Relaxed structures from a DFT study of an O vacancy near the interface of amorphous Al2O3 on amorphous InGa3Zn2O8

They can include metastable forms and reference structures, such as a clean host or a free molecule. Learned potentials proposed many of the starting structures, and made any amorphous part.

A reaction's end (Al52Ga30HIn10O157Zn20, charge +1), relaxed in r2SCAN:
270
Lattice="11 0 0 0 11 0 0 0 25.3497" pbc="T T T"
Ga 8.353 3.899 0.226
O 7.858 9.369 0.219
O 0.272 9.894 0.283
In 2.502 3.895 0.435
Zn 7.547 0.318 0.718
Zn 3.583 0.673 0.686
O 5.588 7.181 0.698
Ga 9.575 9.084 0.929
Ga 5.532 5.227 0.96
Ga 3.43 7.332 1.003
O 8.93 5.465 1.141
O 5.779 3.191 1.207
O 3.674 5.459 1.159
O 1.507 7.715 1.196
In 10.969 6.183 1.252
O 8.969 2.825 1.612
O 2.977 2.287 1.681
Zn 10.916 2.862 1.7
O 3.278 10.098 1.731
O 0.347 0.98 1.761
Zn 1.43 9.688 1.904
O 8.969 10.548 2.135
O 6.258 0.352 2.187
O 0.768 4.462 2.332
O 9.854 7.792 2.33
Ga 6.025 2.096 2.622
Zn 8.284 6.411 2.75
O 5.999 5.513 2.795
O 3.922 7.816 2.778
O 7.239 8.004 3.088
Ga 10.276 0.372 3.156
Zn 8.675 3.695 3.266
Ga 5.609 7.287 3.338
Ga 2.809 2.014 3.463
Ga 3.841 9.868 3.451
In 7.274 10.015 3.474
O 0.364 9.827 3.6
O 4.636 2.549 3.866
O 7.267 2.466 3.941
Zn 4.757 4.582 3.894
O 0.935 6.722 3.882
Ga 10.691 8.07 3.967
O 2.852 0.347 4.136
Ga 1.254 4.818 4.081
O 10.009 1.859 4.27
O 8.72 5.259 4.293
Zn 2.783 7.142 4.317
O 5.406 9.779 4.404
O 1.743 2.953 4.587
O 3.098 5.217 4.677
O 8.649 10.693 4.927
O 2.939 8.915 5.04
Zn 1.585 10.343 5.123
Ga 8.314 1.541 5.198
O 5.154 7.233 5.167
Ga 5.491 2.472 5.558
O 5.905 4.282 5.613
O 10.04 8.02 5.658
Zn 10.723 2.904 5.842
O 0.523 4.71 5.836
Ga 4.606 8.864 5.974
O 6.661 1.177 6.125
In 7.818 5.01 6.198
Zn 4.811 5.861 6.405
O 8.766 2.892 6.479
In 2.445 3.877 6.531
Zn 10.752 6.338 6.598
O 4.054 2.453 6.739
In 9.13 9.601 6.696
O 0.553 10.313 6.699
O 4.535 10.463 6.997
O 7.099 9.186 7.222
O 0.965 2.458 7.432
Ga 6.313 10.831 7.375
O 9.182 5.774 7.487
O 1.318 7.071 7.51
Zn 1.545 0.601 7.737
O 3.647 5.107 7.749
O 6.319 6.027 7.652
O 4.217 8.065 7.788
Ga 0.85 8.77 7.786
O 8.858 0.287 8.069
In 8.037 2.239 8.443
Ga 4.453 1.939 8.451
O 10.117 8.93 8.525
O 6.13 1.175 8.705
Zn 2.904 6.733 8.684
Ga 3.868 9.803 8.677
In 6.189 7.841 8.769
O 3.152 0.766 8.904
Ga 5.456 4.847 8.939
O 2.035 9.561 8.9
O 7.132 4.008 9.088
Ga 0.374 2.746 9.195
Zn 8.78 5.146 9.244
O 9.652 3.236 9.5
O 5.479 9.707 9.649
O 0.245 0.899 9.736
O 4.519 3.31 9.67
O 1.635 3.968 9.788
Ga 9.603 10.925 9.764
Ga 9.513 7.939 9.949
O 4.875 6.318 9.962
O 7.787 7.356 9.995
Zn 1.903 0.069 10.356
O 10.076 6.255 10.362
Zn 6.308 0.244 10.556
O 8.216 0.997 10.569
O 2.144 6.974 10.619
Ga 3.092 3.367 10.812
O 9.796 9.501 11.032
In 0.788 5.442 11.113
O 2.978 9.844 11.334
O 2.47 1.78 11.539
In 9.151 2.596 11.608
Zn 7.833 6.344 11.725
Ga 4.431 6.406 11.749
O 0.003 3.541 11.936
Ga 2.19 8.331 11.903
O 3.52 4.706 12.032
O 5.341 1.007 12.077
O 8.234 4.477 12.099
O 6.079 6.94 12.421
Zn 3.674 0.196 12.521
O 10.299 1.101 12.834
Ga 1.087 1.565 12.798
Ga 9.845 9.15 12.887
O 3.494 7.504 12.975
O 8.52 7.848 13.008
O 0.633 8.379 13.025
O 0.662 5.676 13.246
Ga 6.198 1.855 13.415
O 1.979 0.097 13.532
O 6 3.679 13.622
Al 0.093 4.081 13.628
Ga 6.758 8.275 13.553
O 8.041 2.155 13.69
Zn 4.127 4.147 13.741
Al 7.838 4.128 13.771
O 6.663 10.079 13.836
O 1.308 2.873 14.048
Al 0.721 7.077 14.264
O 9.669 10.06 14.517
Ga 9.481 0.979 14.582
O 9.587 4.087 14.552
O 7.497 5.616 14.751
Al 3.761 7.525 14.798
O 4.213 5.716 14.993
O 5.788 7.621 15.092
O 3.408 9.316 15.1
O 5.593 1.403 15.173
Al 2.041 10.484 15.161
O 2.111 6.82 15.268
O 10.362 7.274 15.342
Al 6.587 10.875 15.384
O 3.297 3.445 15.507
Al 5.886 5.804 15.584
Al 8.788 6.492 15.682
Al 1.525 2.536 15.815
O 10.566 1.956 15.879
Al 2.577 5.165 15.866
H 7.477 2.58 16.031
Al 9.994 8.977 16.003
O 0.721 9.65 16.047
O 2.332 0.978 16.058
O 0.875 4.311 16.066
O 8.293 8.197 16.109
Al 4.78 2.704 16.194
Al 10.087 3.716 16.324
O 5.856 4.124 16.43
O 5.795 9.799 16.516
Al 4.127 9.376 16.742
Al 6.615 8.201 16.759
O 7.934 2.737 16.876
O 9.002 5.127 16.855
O 4.152 7.663 17.031
O 6.732 6.341 17.178
Al 8.008 0.986 17.437
Al 7.335 4.492 17.363
O 2.76 5.319 17.612
O 2.952 10.198 17.642
O 4.371 1.959 17.696
O 1.6 2.578 17.806
Al 1.218 9.6 17.785
Al 2.741 1.021 17.944
O 10.28 9.07 18.094
O 10.201 3.384 18.157
Al 3 6.992 18.172
O 1.498 7.916 18.22
Al 1.41 4.353 18.333
O 6.585 0.545 18.367
O 9.432 0.739 18.431
Al 10.963 1.803 18.522
O 6.942 8.512 18.487
O 0.971 0.212 18.568
O 0.216 5.637 18.558
Al 10.862 7.361 18.938
Al 9.557 4.97 18.98
Al 7.354 6.822 18.957
O 9.103 6.795 19.05
O 7.605 4.721 19.078
Al 5.206 1.52 19.242
Al 9.553 10.196 19.348
Al 6.448 10.003 19.467
O 4.774 9.319 19.632
O 3.461 0.908 19.689
O 3.561 6.782 19.807
O 6.046 2.871 20.148
O 2.004 4.238 20.077
O 6.057 6.405 20.092
O 0.53 1.904 20.237
O 8.067 10.083 20.239
Al 1.071 0.153 20.468
Al 6.218 4.661 20.545
O 5.781 0.423 20.65
Al 4.99 7.806 20.64
O 2.162 9.718 20.569
O 9.883 4.663 20.698
O 0.283 7.444 20.658
Al 3.846 10.425 20.695
O 10.538 10.305 20.768
Al 3.041 5.485 20.862
Al 1.389 3.018 21.244
O 4.464 4.575 21.401
Al 6.657 1.773 21.506
Al 1.806 8.14 21.537
O 6.359 8.611 21.525
Al 0.14 5.799 21.571
O 3.679 8.228 21.882
Al 7.71 9.577 21.907
O 8.334 2.332 21.974
O 7.267 4.863 22.035
O 1.899 6.25 21.956
O 2.768 2.433 22.248
Al 8.94 4.183 22.153
O 1.094 0.404 22.261
O 0.53 3.987 22.408
O 3.986 10.916 22.495
Al 10.716 10.177 22.595
Al 4.21 3.367 22.674
O 9.191 9.051 22.727
O 9.862 6.021 22.781
O 7.189 0.107 22.85
O 5.699 2.432 22.857
O 0.9 8.822 23.035
Al 2.559 0.816 23.051
Al 6.643 5.763 23.441
O 5.076 6.4 23.373
Al 8.537 1.373 23.48
Al 4.277 7.913 23.487
Al 5.451 10.812 23.533
Al 9.322 7.464 23.559
O 10.033 0.477 23.878
O 9.321 3.736 23.939
O 7.644 7.113 24.031
Al 0.087 3.965 24.08
O 5.47 9.138 24.116
O 4.094 3.481 24.431
O 2.954 8.018 24.642
O 2.144 0.547 24.704
Al 5.751 2.591 24.78
O 6.683 4.579 24.822
Al 1.124 8.386 24.788
O 5.164 0.859 24.918
O 7.576 1.915 24.877
O 0.959 5.17 25.006
O 10.336 7.699 24.997
O 0.559 2.597 25.093
Al 6.647 8.195 25.065
Al 0.44 0.75 25.244

A reaction's end (Al52Ga30HIn10O157Zn20, charge +1), relaxed in HSE06:
270
Lattice="11 0 0 0 11 0 0 0 25.3497" pbc="T T T"
Ga 8.352 3.941 0.217
O 7.854 9.362 0.204
O 0.258 9.894 0.273
In 2.513 3.899 0.409
O 5.576 7.198 0.635
Zn 7.517 0.299 0.701
Zn 3.557 0.682 0.678
Ga 5.528 5.247 0.941
Ga 9.567 9.082 0.919
Ga 3.443 7.343 0.97
O 3.674 5.47 1.104
O 8.934 5.502 1.116
O 5.78 3.193 1.195
In 10.97 6.191 1.227
O 1.511 7.714 1.157
O 8.97 2.869 1.592
O 0.321 0.99 1.734
O 2.955 2.306 1.675
Zn 10.92 2.878 1.661
O 3.265 10.115 1.742
Zn 1.422 9.683 1.885
O 8.964 10.539 2.135
O 6.273 0.364 2.203
O 0.734 4.486 2.332
O 9.868 7.799 2.318
Ga 6.04 2.11 2.616
Zn 8.287 6.422 2.743
O 3.932 7.817 2.744
O 5.982 5.542 2.767
Ga 10.271 0.384 3.133
O 7.236 8.016 3.071
Zn 8.68 3.685 3.271
Ga 5.609 7.311 3.343
Ga 2.824 2.032 3.463
Ga 3.843 9.889 3.451
In 7.283 10.017 3.477
O 0.362 9.844 3.588
O 7.273 2.469 3.942
O 4.649 2.568 3.855
Zn 4.775 4.605 3.903
O 0.936 6.744 3.878
Ga 10.692 8.088 3.96
O 2.867 0.368 4.139
Ga 1.252 4.836 4.066
O 10 1.848 4.273
O 8.694 5.26 4.285
Zn 2.791 7.147 4.277
O 5.413 9.74 4.377
O 1.75 2.971 4.574
O 3.094 5.226 4.65
O 8.625 10.688 4.949
O 2.951 8.921 5.01
Zn 1.59 10.338 5.107
Ga 8.307 1.535 5.206
O 5.145 7.217 5.163
Ga 5.491 2.483 5.552
O 5.913 4.291 5.617
O 10.035 8.047 5.645
Zn 10.716 2.922 5.848
O 0.518 4.721 5.811
Ga 4.603 8.849 5.96
O 6.644 1.174 6.104
In 7.821 4.998 6.187
Zn 4.814 5.871 6.446
O 8.759 2.878 6.492
In 2.446 3.898 6.501
Zn 10.753 6.357 6.586
O 4.058 2.476 6.727
In 9.133 9.607 6.716
O 0.589 10.315 6.707
O 4.55 10.445 6.971
O 7.118 9.203 7.25
O 0.981 2.503 7.441
Ga 6.313 10.838 7.366
O 9.18 5.757 7.461
O 1.305 7.087 7.518
Zn 1.525 0.632 7.745
O 3.602 5.117 7.739
O 6.319 6.015 7.687
O 4.234 8.053 7.78
Ga 0.857 8.784 7.806
O 8.891 0.297 8.096
Ga 4.456 1.952 8.433
In 8.068 2.245 8.481
O 10.121 8.91 8.523
Ga 3.882 9.796 8.646
O 6.141 1.194 8.685
Zn 2.867 6.715 8.712
In 6.189 7.851 8.778
O 3.17 0.755 8.862
O 2.067 9.533 8.916
Ga 5.495 4.857 8.991
O 7.164 4.008 9.125
Ga 0.411 2.764 9.208
Zn 8.801 5.163 9.229
O 9.695 3.255 9.526
O 4.516 3.326 9.645
O 5.486 9.728 9.626
O 0.296 0.901 9.698
Ga 9.633 10.968 9.799
O 1.621 3.977 9.889
O 4.875 6.321 9.994
O 7.774 7.367 10.009
Ga 9.496 7.956 9.959
Zn 1.961 0.054 10.338
O 10.041 6.27 10.406
Zn 6.33 0.274 10.535
O 8.254 1.057 10.569
O 2.094 6.929 10.677
Ga 3.122 3.392 10.833
O 9.788 9.516 11.036
In 0.713 5.425 11.217
O 2.975 9.806 11.355
O 2.545 1.763 11.507
In 9.194 2.657 11.629
Zn 7.853 6.345 11.76
Ga 4.456 6.398 11.791
Ga 2.187 8.298 11.936
O 5.413 0.971 12.113
O 10.984 3.592 12.093
O 3.631 4.674 12.071
O 8.198 4.461 12.164
Zn 3.75 0.126 12.519
O 6.095 6.931 12.467
O 10.432 1.024 12.685
Ga 1.2 1.527 12.768
Ga 9.852 9.165 12.898
O 3.508 7.497 13.006
O 8.514 7.893 13.023
O 0.62 8.384 13.064
O 0.657 5.684 13.327
O 2.07 0.066 13.55
Ga 6.295 1.77 13.468
Ga 6.763 8.25 13.611
O 8.143 1.996 13.666
O 6.088 3.581 13.733
Zn 4.231 4.122 13.78
Al 0.172 4.085 13.86
Al 7.858 4.115 13.852
O 6.596 10.05 13.915
O 1.363 2.777 14.039
Al 0.712 7.092 14.323
Ga 9.668 1.022 14.393
O 9.63 10.127 14.527
O 9.544 4.006 14.6
O 7.511 5.619 14.82
Al 3.77 7.506 14.841
O 4.235 5.703 15.016
O 5.571 1.365 15.201
O 5.794 7.622 15.153
O 3.446 9.292 15.168
Al 2.094 10.468 15.183
O 2.12 6.818 15.295
O 10.337 7.299 15.38
Al 6.373 10.811 15.436
O 3.338 3.427 15.51
Al 5.894 5.808 15.664
O 10.54 1.877 15.837
Al 1.56 2.529 15.807
O 0.862 4.286 15.846
Al 2.565 5.134 15.846
Al 8.77 6.509 15.79
Al 9.991 9.006 16.001
O 0.721 9.655 16.023
H 7.891 0.286 16.126
O 2.346 0.966 16.065
O 8.293 8.251 16.136
Al 4.82 2.709 16.221
Al 9.839 3.531 16.368
O 5.843 4.142 16.516
O 5.75 9.765 16.641
Al 6.638 8.201 16.817
O 8.112 2.812 16.925
O 9.033 5.141 16.932
Al 4.094 9.295 16.854
O 4.103 7.582 17.06
O 6.777 6.367 17.199
Al 7.375 4.398 17.372
Al 7.961 1.223 17.605
O 2.646 5.265 17.598
O 2.909 10.193 17.645
O 4.373 1.946 17.704
O 1.612 2.567 17.763
Al 1.186 9.611 17.769
Al 2.748 1.02 17.926
O 10.261 9.114 18.076
O 10.374 3.438 18.171
Al 2.904 6.928 18.158
O 1.462 7.939 18.226
Al 1.286 4.317 18.35
O 6.57 0.585 18.399
O 9.443 0.798 18.425
Al 0.006 1.797 18.526
O 6.936 8.493 18.545
O 0.953 0.208 18.57
O 0.206 5.699 18.576
Al 9.553 5.03 18.952
Al 7.339 6.789 18.979
Al 10.836 7.402 18.956
O 7.592 4.747 19.092
O 9.088 6.835 19.072
Al 5.185 1.507 19.255
Al 9.559 10.252 19.33
O 4.708 9.326 19.561
Al 6.429 9.943 19.568
O 3.431 0.909 19.685
O 3.526 6.754 19.777
O 1.958 4.232 20.076
O 6.03 6.398 20.115
O 0.545 1.897 20.234
O 6.046 2.857 20.156
O 8.086 10.188 20.23
Al 1.077 0.15 20.464
Al 6.206 4.65 20.548
Al 4.946 7.806 20.566
O 2.153 9.718 20.581
O 5.731 0.411 20.665
O 9.87 4.681 20.674
O 0.267 7.462 20.671
Al 3.831 10.425 20.682
Al 3.019 5.466 20.845
O 10.542 10.307 20.754
Al 1.378 3.014 21.25
O 6.357 8.738 21.327
O 4.44 4.551 21.39
Al 6.655 1.754 21.507
Al 0.129 5.801 21.547
Al 1.794 8.14 21.528
O 3.684 8.225 21.845
O 1.887 6.248 21.938
Al 7.724 9.624 21.877
O 8.329 2.342 21.962
O 7.26 4.855 22.031
Al 8.941 4.192 22.134
O 1.077 0.41 22.255
O 2.75 2.434 22.259
O 0.497 3.982 22.393
O 3.96 10.913 22.49
Al 10.71 10.183 22.579
Al 4.206 3.349 22.666
O 9.18 9.058 22.702
O 7.184 0.132 22.824
O 9.856 6.015 22.769
O 5.687 2.405 22.855
Al 2.54 0.811 23.045
O 0.89 8.828 23.025
O 5.089 6.423 23.318
Al 6.641 5.766 23.425
Al 8.542 1.411 23.477
Al 9.327 7.471 23.533
Al 4.276 7.923 23.454
Al 5.441 10.839 23.499
O 10.02 0.482 23.863
O 9.308 3.725 23.928
O 7.642 7.129 23.978
O 5.5 9.145 24.028
Al 0.074 3.959 24.067
O 4.099 3.472 24.419
O 2.962 8.044 24.616
O 2.127 0.542 24.694
Al 5.747 2.574 24.78
O 6.683 4.606 24.821
Al 1.12 8.398 24.772
O 5.155 0.843 24.915
O 7.562 1.906 24.87
O 0.953 5.146 25.003
O 10.333 7.707 24.974
Al 6.647 8.203 25.016
O 0.552 2.591 25.067
Al 0.423 0.75 25.226

A reaction's end (Al52Ga30HIn10O157Zn20, charge +1), relaxed in HSE06:
270
Lattice="11 0 0 0 11 0 0 0 25.3497" pbc="T T T"
Ga 8.368 3.938 0.214
O 7.863 9.368 0.216
O 0.28 9.905 0.271
In 2.535 3.897 0.387
Zn 7.517 0.308 0.688
Zn 3.589 0.688 0.665
O 5.602 7.193 0.674
Ga 5.542 5.243 0.941
Ga 9.582 9.092 0.919
Ga 3.444 7.334 0.977
O 3.685 5.465 1.113
O 8.939 5.498 1.131
O 5.787 3.192 1.19
In 10.972 6.194 1.229
O 1.515 7.716 1.173
O 8.982 2.866 1.594
Zn 10.933 2.892 1.646
O 0.343 1.004 1.723
O 2.97 2.314 1.668
O 3.281 10.133 1.746
Zn 1.441 9.69 1.88
O 8.974 10.545 2.138
O 6.273 0.365 2.191
O 9.871 7.803 2.322
O 0.722 4.496 2.352
Ga 6.039 2.11 2.612
O 3.933 7.823 2.746
O 5.983 5.526 2.778
Zn 8.298 6.427 2.751
Ga 10.288 0.397 3.111
O 7.238 8.011 3.094
Zn 8.674 3.69 3.264
Ga 5.609 7.298 3.326
Ga 2.818 2.035 3.451
Ga 3.851 9.901 3.455
In 7.279 10.017 3.46
O 0.367 9.85 3.58
O 7.272 2.461 3.939
O 4.647 2.558 3.858
Zn 4.762 4.593 3.895
O 0.94 6.747 3.909
Ga 10.701 8.095 3.956
O 2.868 0.377 4.141
Ga 1.251 4.838 4.081
O 10.002 1.827 4.282
O 8.688 5.255 4.295
Zn 2.798 7.152 4.279
O 5.414 9.774 4.396
O 1.754 2.97 4.579
O 3.096 5.225 4.672
O 2.949 8.931 5.008
O 8.584 10.684 4.961
Zn 1.587 10.348 5.095
Ga 8.3 1.532 5.202
O 5.133 7.229 5.152
Ga 5.467 2.477 5.563
O 5.894 4.28 5.619
O 10.035 8.048 5.64
Zn 10.711 2.906 5.846
O 0.519 4.707 5.829
Ga 4.598 8.858 5.959
O 6.642 1.202 6.149
In 7.802 4.991 6.188
Zn 4.798 5.87 6.417
O 8.757 2.875 6.487
In 2.435 3.879 6.517
Zn 10.738 6.348 6.575
In 9.089 9.584 6.694
O 0.601 10.327 6.701
O 4.041 2.456 6.754
O 4.522 10.446 6.995
O 7.078 9.189 7.246
Ga 6.291 10.832 7.366
O 0.956 2.478 7.455
O 9.162 5.76 7.462
O 1.291 7.082 7.509
Zn 1.56 0.628 7.727
O 3.618 5.098 7.75
O 6.297 6.014 7.668
O 4.208 8.047 7.776
Ga 0.852 8.787 7.776
O 8.853 0.274 8.085
In 8.024 2.215 8.447
Ga 4.441 1.929 8.462
O 10.105 8.905 8.482
O 6.115 1.153 8.721
Zn 2.858 6.718 8.69
Ga 3.859 9.778 8.667
In 6.163 7.828 8.774
O 3.144 0.748 8.907
Ga 5.433 4.836 8.946
O 2.04 9.524 8.922
O 7.106 3.977 9.065
Ga 0.353 2.725 9.219
Zn 8.779 5.092 9.205
O 9.628 3.2 9.526
O 4.482 3.3 9.678
O 5.451 9.681 9.657
O 0.235 0.883 9.758
Ga 9.596 10.921 9.774
O 1.588 3.944 9.856
Ga 9.495 7.898 9.878
O 4.864 6.298 9.985
O 7.768 7.357 9.984
Zn 1.9 0.039 10.359
O 10.039 6.223 10.354
Zn 6.3 0.214 10.566
O 8.223 0.964 10.6
O 2.08 6.925 10.643
Ga 3.066 3.353 10.841
O 9.82 9.447 10.992
In 0.721 5.406 11.161
O 2.945 9.812 11.369
O 2.443 1.766 11.577
In 9.119 2.571 11.665
Zn 7.846 6.299 11.697
Ga 4.459 6.359 11.78
Ga 2.216 8.271 11.916
O 10.962 3.506 12.009
O 8.207 4.453 12.149
O 3.543 4.677 12.053
O 5.372 0.891 12.161
O 6.101 6.917 12.427
Zn 3.631 0.186 12.529
Ga 9.911 8.991 12.797
Ga 1.055 1.566 12.863
O 10.264 1.108 12.99
O 3.514 7.459 12.993
O 8.553 7.764 12.986
O 0.654 8.325 13.053
O 0.594 5.648 13.279
Ga 6.167 1.882 13.437
O 1.946 0.081 13.544
O 8 2.176 13.628
Ga 6.81 8.162 13.608
O 5.963 3.686 13.683
Al 0.059 4.052 13.714
Al 7.814 4.108 13.833
Zn 4.088 4.157 13.791
O 7.002 9.974 14.018
O 1.314 2.88 14.093
Al 0.71 7.029 14.31
H 8.518 9.881 14.365
O 9.537 9.902 14.47
O 9.55 4.021 14.62
Ga 9.372 1.142 14.702
O 7.508 5.612 14.806
Al 3.759 7.499 14.839
O 4.227 5.71 15.05
O 5.795 7.612 15.115
O 3.41 9.309 15.09
O 5.578 1.362 15.162
Al 2.051 10.492 15.17
O 2.114 6.788 15.275
O 10.363 7.25 15.393
O 3.324 3.44 15.535
Al 6.61 10.919 15.457
Al 5.895 5.782 15.659
Al 8.783 6.477 15.766
Al 1.514 2.545 15.865
Al 2.579 5.14 15.915
O 2.339 0.983 16.049
O 10.602 1.951 15.962
O 0.684 9.678 16.016
O 0.884 4.307 16.115
O 8.306 8.199 16.136
Al 10.015 8.915 16.093
Al 4.831 2.708 16.194
Al 9.93 3.622 16.428
O 5.876 4.12 16.498
O 5.799 9.802 16.522
Al 4.13 9.372 16.733
Al 6.624 8.202 16.773
O 8.183 2.863 16.936
O 9.049 5.179 16.953
O 4.114 7.662 17.009
O 6.751 6.367 17.19
Al 7.397 4.402 17.384
Al 8.082 1.212 17.463
O 2.718 5.328 17.647
O 2.95 10.211 17.604
O 4.41 1.938 17.673
O 1.655 2.555 17.814
Al 1.224 9.637 17.761
Al 2.78 1.036 17.928
O 10.266 9.108 18.063
O 10.405 3.477 18.243
Al 2.96 7.001 18.168
O 1.485 7.972 18.222
O 6.657 0.597 18.296
Al 1.28 4.357 18.28
O 9.482 0.807 18.442
Al 0.037 1.817 18.537
O 6.935 8.521 18.49
O 0.986 0.206 18.581
O 0.213 5.744 18.575
Al 9.57 5.065 18.984
Al 7.349 6.822 18.959
Al 10.857 7.426 18.973
O 7.613 4.781 19.096
O 9.096 6.873 19.096
Al 5.245 1.538 19.214
Al 9.574 10.259 19.329
Al 6.476 10.027 19.443
O 4.789 9.356 19.604
O 3.504 0.917 19.664
O 3.555 6.82 19.793
O 6.07 2.899 20.125
O 1.959 4.269 20.052
O 6.051 6.431 20.101
O 8.092 10.113 20.209
O 0.572 1.892 20.253
Al 1.087 0.15 20.475
Al 6.228 4.689 20.535
O 5.839 0.454 20.599
Al 4.997 7.839 20.616
O 2.187 9.733 20.573
O 9.886 4.713 20.697
O 0.296 7.486 20.68
Al 3.859 10.443 20.671
Al 3.034 5.492 20.811
O 10.551 10.309 20.756
Al 1.401 3.049 21.225
O 4.457 4.582 21.37
Al 6.684 1.806 21.479
Al 1.83 8.15 21.534
O 6.364 8.665 21.488
Al 0.159 5.82 21.558
O 1.919 6.262 21.934
O 3.699 8.249 21.872
Al 7.729 9.603 21.873
O 8.352 2.357 21.965
O 7.275 4.878 22.032
Al 8.957 4.216 22.146
O 2.772 2.446 22.233
O 1.106 0.39 22.266
O 0.532 4.001 22.393
O 4.013 10.948 22.461
Al 4.223 3.372 22.641
Al 10.727 10.177 22.584
O 9.197 9.064 22.708
O 7.209 0.123 22.825
O 5.713 2.438 22.831
O 9.89 6.035 22.786
Al 2.574 0.826 23.029
O 0.909 8.825 23.032
Al 6.653 5.778 23.432
O 5.093 6.421 23.367
Al 8.547 1.387 23.462
Al 9.338 7.482 23.542
Al 4.293 7.931 23.473
Al 5.474 10.829 23.498
O 10.04 0.486 23.86
O 9.329 3.76 23.933
O 7.659 7.127 24.006
Al 0.094 3.979 24.061
O 5.486 9.157 24.093
O 4.115 3.48 24.399
O 2.97 8.039 24.632
O 2.159 0.562 24.682
Al 5.769 2.593 24.759
O 6.695 4.598 24.819
Al 1.133 8.399 24.777
O 5.182 0.861 24.897
O 7.585 1.916 24.859
O 0.972 5.157 25.013
O 10.342 7.718 24.986
Al 6.656 8.202 25.036
O 0.573 2.605 25.059
Al 0.449 0.761 25.21
